Relaxed crystal structures

Sr3Ni2O6 (R-3c), relaxed in r2SCAN:
{"group": "R-3c", "cell": {"a": 9.476, "c": 10.766}, "sites": [["Sr", "18e", 0.366, 0, 0.25], ["Ni", "6a", 0, 0, 0.25], ["Ni", "6b", 0, 0, 0], ["O", "36f", 0.1686, 0.0249, 0.1085]]}

Mg2Ni3O6 (C2/m), relaxed in r2SCAN:
{"group": "C2/m", "cell": {"a": 5.147, "b": 8.629, "c": 5.116, "beta": 111.49}, "sites": [["Ni", "2b", 0, 0.5, 0], ["Ni", "4g", 0, 0.1607, 0], ["Mg", "4h", 0, 0.6692, 0.5], ["O", "4i", 0.243, 0, 0.2211], ["O", "8j", 0.2213, 0.3155, 0.23]]}

Na3Ni2O6 (C2/m), relaxed in r2SCAN:
{"group": "C2/m", "cell": {"a": 4.995, "b": 8.598, "c": 5.437, "beta": 107.65}, "sites": [["Ni", "4g", 0, 0.168, 0], ["Na", "2c", 0, 0, 0.5], ["Na", "4h", 0, 0.6507, 0.5], ["O", "4i", 0.1957, 0, 0.1927], ["O", "8j", 0.2528, 0.3137, 0.1982]]}

Na3Ni2O6 (C2/m), relaxed in r2SCAN:
{"group": "C2/m", "cell": {"a": 4.924, "b": 8.837, "c": 5.611, "beta": 105.37}, "sites": [["Ni", "4g", 0, 0.1635, 0], ["Na", "2b", 0, 0.5, 0], ["Na", "4h", 0, 0.6569, 0.5], ["O", "4i", 0.1756, 0, 0.1958], ["O", "8j", 0.2426, 0.307, 0.1903]]}

Na3Bi2O6 (P2), relaxed in r2SCAN:
{"group": "P2", "cell": {"a": 5.829, "b": 9.901, "c": 5.932, "beta": 110.54}, "sites": [["Bi", "1a", 0, 0.162, 0], ["Bi", "1a", 0, 0.8071, 0], ["Bi", "1c", 0.5, 0.65, 0], ["Bi", "1c", 0.5, 0.3222, 0], ["Na", "1c", 0.5, 0.9878, 0], ["Na", "1b", 0, 0.9697, 0.5], ["Na", "1b", 0, 0.3625, 0.5], ["Na", "1d", 0.5, 0.1458, 0.5], ["Na", "1d", 0.5, 0.4887, 0.5], ["Na", "1d", 0.5, 0.8175, 0.5], ["O", "2e", 0.2101, 0.9591, 0.2292], ["O", "2e", 0.2839, 0.3075, 0.2196], ["O", "2e", 0.7422, 0.179, 0.2294], ["O", "2e", 0.2721, 0.6658, 0.2082], ["O", "2e", 0.6886, 0.4879, 0.2192], ["O", "2e", 0.752, 0.8027, 0.2027]]}

Na3Bi2O6 (C2), relaxed in r2SCAN:
{"group": "I2", "cell": {"a": 5.66, "b": 10.32, "c": 11.627, "beta": 106.35}, "sites": [["Bi", "2a", 0, 0.162, 0], ["Bi", "2a", 0, 0.8291, 0], ["Bi", "2b", 0.5, 0.6581, 0], ["Bi", "2b", 0.5, 0.3375, 0], ["Na", "2b", 0.5, 0.9979, 0], ["Na", "2a", 0, 0.4947, 0], ["Na", "4c", 0.0043, 0.3379, 0.2505], ["Na", "4c", 0.0018, 0.6575, 0.252], ["O", "4c", 0.2215, 0.9681, 0.105], ["O", "4c", 0.2475, 0.3176, 0.104], ["O", "4c", 0.7247, 0.201, 0.1114], ["O", "4c", 0.2386, 0.6799, 0.103], ["O", "4c", 0.7027, 0.5021, 0.1005], ["O", "4c", 0.7407, 0.7971, 0.1063]]}

Na3Bi2O6 (P2/c), relaxed in r2SCAN:
{"group": "P2/c", "cell": {"a": 5.807, "b": 20.398, "c": 5.7, "beta": 108.07}, "sites": [["Bi", "2f", 0.5, 0.2072, 0.75], ["Bi", "2f", 0.5, 0.0409, 0.75], ["Bi", "2e", 0, 0.5411, 0.25], ["Bi", "2e", 0, 0.7044, 0.25], ["Na", "2e", 0, 0.0507, 0.25], ["Na", "2e", 0, 0.2105, 0.25], ["Na", "2e", 0, 0.8764, 0.25], ["Na", "2f", 0.5, 0.3762, 0.75], ["Na", "2f", 0.5, 0.5524, 0.75], ["Na", "2f", 0.5, 0.7029, 0.75], ["O", "4g", 0.2745, 0.1157, 0.5518], ["O", "4g", 0.2413, 0.2897, 0.5397], ["O", "4g", 0.2249, 0.4739, 0.5184], ["O", "4g", 0.2152, 0.6185, 0.4469], ["O", "4g", 0.2307, 0.7727, 0.478], ["O", "4g", 0.279, 0.9719, 0.4868]]}

Na3Bi2O6 (P2/c), relaxed in r2SCAN:
{"group": "P2/c", "cell": {"a": 5.917, "b": 20.034, "c": 5.735, "beta": 109.43}, "sites": [["Bi", "2f", 0.5, 0.2107, 0.75], ["Bi", "2f", 0.5, 0.0415, 0.75], ["Bi", "2e", 0, 0.5389, 0.25], ["Bi", "2e", 0, 0.7043, 0.25], ["Na", "2e", 0, 0.0502, 0.25], ["Na", "2e", 0, 0.2068, 0.25], ["Na", "2e", 0, 0.8761, 0.25], ["Na", "2f", 0.5, 0.3897, 0.75], ["Na", "2e", 0, 0.373, 0.25], ["Na", "2f", 0.5, 0.6937, 0.75], ["O", "4g", 0.2717, 0.1175, 0.5532], ["O", "4g", 0.2266, 0.294, 0.5297], ["O", "4g", 0.1986, 0.4645, 0.5049], ["O", "4g", 0.2078, 0.6198, 0.453], ["O", "4g", 0.234, 0.7724, 0.4794], ["O", "4g", 0.2824, 0.9714, 0.4834]]}

Na3Bi2O6 (P2/c), relaxed in r2SCANh:
{"group": "P2/c", "cell": {"a": 5.9, "b": 19.965, "c": 5.707, "beta": 109.41}, "sites": [["Bi", "2f", 0.5, 0.2107, 0.75], ["Bi", "2f", 0.5, 0.0414, 0.75], ["Bi", "2e", 0, 0.5388, 0.25], ["Bi", "2e", 0, 0.7041, 0.25], ["Na", "2e", 0, 0.0502, 0.25], ["Na", "2e", 0, 0.207, 0.25], ["Na", "2e", 0, 0.8761, 0.25], ["Na", "2f", 0.5, 0.39, 0.75], ["Na", "2e", 0, 0.3732, 0.25], ["Na", "2f", 0.5, 0.693, 0.75], ["O", "4g", 0.2725, 0.1172, 0.5542], ["O", "4g", 0.2261, 0.2944, 0.531], ["O", "4g", 0.1975, 0.4648, 0.5049], ["O", "4g", 0.2064, 0.6195, 0.4521], ["O", "4g", 0.2332, 0.772, 0.479], ["O", "4g", 0.2842, 0.9715, 0.4841]]}
